Relaxed structures: Pd(111) on TiO2-ended BaTiO3(001) (cubic perovskite structure)

The metal film is strained to fit the substrate, and the learned potential PET-MAD placed it. DFT then relaxed the substrate's upper half and the film's two nearest planes, with the rest of the film rigid.

The substrate's slab alone (15 Ba, 45 O and 15 Ti atoms), relaxed in r2SCAN+rVV10:
75
Lattice="3.9824 3.9824 0 -7.9648 11.9472 0 0 0 30.0167" pbc="T T F"
Ba 0.006 0.007 5.522
O 1.987 1.987 5.5
Ba 0.006 3.989 5.522
O -1.995 5.97 5.5
O 1.987 5.97 5.5
Ba -3.976 7.972 5.522
Ba 0.006 7.972 5.522
O -5.978 9.952 5.5
O -1.995 9.952 5.5
Ba -3.976 11.954 5.522
O -0.008 1.987 7.413
Ti 2.004 2.006 7.387
O -1.995 3.974 7.413
O 1.987 3.974 7.413
Ti -1.978 5.988 7.387
O -0.008 5.969 7.413
Ti 2.004 5.988 7.387
O -1.995 7.957 7.413
Ti -5.96 9.97 7.387
O -3.99 9.952 7.413
Ti -1.978 9.97 7.387
O -0.008 9.952 7.413
O -5.978 11.939 7.413
O -1.995 11.939 7.413
O -3.99 13.934 7.413
Ba 0 0 9.457
O 1.991 1.991 9.457
Ba 0 3.982 9.457
O -1.991 5.974 9.457
O 1.991 5.974 9.457
Ba -3.982 7.965 9.457
Ba 0 7.965 9.457
O -5.974 9.956 9.457
O -1.991 9.956 9.457
Ba -3.982 11.947 9.457
O -0.051 2.019 11.436
O -2.019 4.033 11.436
O 1.964 4.033 11.436
Ti -1.923 5.906 11.411
Ti 2.059 5.906 11.411
O -0.051 6.001 11.436
O -2.019 8.015 11.435
Ti -5.906 9.887 11.411
Ti -1.923 9.888 11.412
O -4.034 9.983 11.436
O -0.051 9.983 11.436
O -6.002 11.998 11.436
O -2.019 11.998 11.435
Ti -5.906 13.87 11.411
O -4.034 13.966 11.436
O 1.966 2.015 13.445
O -2.015 5.999 13.445
O 1.967 5.999 13.445
O -6 9.979 13.445
O -2.017 9.98 13.443
Ba 0.015 3.968 13.521
Ba -3.968 7.95 13.521
Ba 0.015 7.951 13.521
Ba -7.951 11.932 13.52
Ba -3.969 11.931 13.521
Ti -1.916 5.901 15.318
Ti 2.065 5.9 15.318
Ti -5.902 9.881 15.318
Ti -1.918 9.883 15.318
Ti -5.9 13.864 15.318
O -0.103 2.054 15.445
O -2.053 4.088 15.445
O 1.929 4.085 15.444
O -0.101 6.037 15.444
O -2.054 8.067 15.444
O -4.087 10.016 15.444
O -0.105 10.018 15.444
O -6.037 12.048 15.444
O -2.057 12.047 15.443
O -4.087 14 15.445

The substrate's slab alone (15 Ba, 45 O and 15 Ti atoms), relaxed in r2SCAN+rVV10:
75
Lattice="3.9824 3.9824 0 -7.9648 11.9472 0 0 0 30.0167" pbc="T T F"
Ba 0.006 0.007 5.522
O 1.987 1.987 5.5
Ba 0.006 3.989 5.522
O -1.995 5.97 5.5
O 1.987 5.97 5.5
Ba -3.976 7.972 5.522
Ba 0.006 7.972 5.522
O -5.978 9.952 5.5
O -1.995 9.952 5.5
Ba -3.976 11.954 5.522
O -0.008 1.987 7.413
Ti 2.004 2.006 7.387
O -1.995 3.974 7.413
O 1.987 3.974 7.413
Ti -1.978 5.988 7.387
O -0.008 5.969 7.413
Ti 2.004 5.988 7.387
O -1.995 7.957 7.413
Ti -5.96 9.97 7.387
O -3.99 9.952 7.413
Ti -1.978 9.97 7.387
O -0.008 9.952 7.413
O -5.978 11.939 7.413
O -1.995 11.939 7.413
O -3.99 13.934 7.413
Ba 0 0 9.457
O 1.991 1.991 9.457
Ba 0 3.982 9.457
O -1.991 5.974 9.457
O 1.991 5.974 9.457
Ba -3.982 7.965 9.457
Ba 0 7.965 9.457
O -5.974 9.956 9.457
O -1.991 9.956 9.457
Ba -3.982 11.947 9.457
O -0.005 1.992 11.428
O -1.993 3.987 11.428
O 1.989 3.987 11.428
Ti -1.984 5.966 11.405
O -0.005 5.975 11.428
Ti 1.998 5.966 11.405
O -1.993 7.97 11.428
Ti -5.966 9.948 11.405
Ti -1.984 9.948 11.405
O -3.988 9.957 11.428
O -0.005 9.957 11.428
O -5.976 11.952 11.428
O -1.993 11.952 11.428
Ti -5.966 13.931 11.405
O -3.988 13.94 11.428
O 1.979 2.003 13.434
O -2.004 5.985 13.434
O 1.979 5.985 13.434
O -5.986 9.968 13.434
O -2.004 9.968 13.434
Ba 0.011 3.971 13.506
Ba -3.972 7.953 13.506
Ba 0.011 7.953 13.506
Ba -7.954 11.936 13.506
Ba -3.972 11.936 13.506
Ti -1.914 5.895 15.31
Ti 2.068 5.895 15.31
Ti -5.896 9.878 15.31
Ti -1.914 9.878 15.31
Ti -5.896 13.86 15.31
O -0.1 2.05 15.435
O -2.051 4.081 15.435
O 1.931 4.081 15.435
O -0.1 6.033 15.435
O -2.052 8.064 15.435
O -4.082 10.015 15.435
O -0.1 10.015 15.435
O -6.034 12.046 15.435
O -2.051 12.046 15.435
O -4.082 13.998 15.435

The strained film alone (48 Pd atoms), relaxed in r2SCAN+rVV10:
48
Lattice="3.9824 3.9824 0 -7.9648 11.9472 0 0 0 30.0167" pbc="T T F"
Pd -0.397 0.936 17.743
Pd 1.594 2.927 17.743
Pd -1.061 3.591 17.743
Pd 0.93 5.582 17.743
Pd -1.725 6.246 17.743
Pd -4.38 6.91 17.743
Pd 0.266 8.237 17.743
Pd -2.389 8.901 17.743
Pd -5.044 9.565 17.743
Pd -3.052 11.556 17.743
Pd -5.707 12.22 17.743
Pd -3.716 14.211 17.743
Pd 0.089 2.438 20
Pd 2.08 4.429 20
Pd -0.575 5.093 20
Pd -3.23 5.757 20
Pd 1.416 7.084 20
Pd -1.239 7.748 20
Pd -3.894 8.412 20
Pd -1.903 10.403 20
Pd -4.557 11.067 20
Pd -7.212 11.73 20
Pd -2.566 13.058 20
Pd -5.221 13.722 20
Pd 1.236 1.291 22.224
Pd 3.227 3.282 22.224
Pd 0.572 3.946 22.224
Pd -2.083 4.609 22.224
Pd 2.563 5.937 22.224
Pd -0.091 6.6 22.224
Pd -2.746 7.264 22.224
Pd -0.755 9.255 22.224
Pd -3.41 9.919 22.224
Pd -6.065 10.583 22.224
Pd -1.419 11.91 22.224
Pd -4.074 12.574 22.224
Pd -0.313 0.848 24.471
Pd 1.679 2.839 24.471
Pd -0.976 3.503 24.471
Pd 1.015 5.494 24.471
Pd -1.64 6.158 24.471
Pd -4.295 6.822 24.471
Pd 0.351 8.149 24.471
Pd -2.304 8.813 24.471
Pd -4.959 9.477 24.471
Pd -2.968 11.468 24.471
Pd -5.622 12.132 24.471
Pd -3.631 14.123 24.471
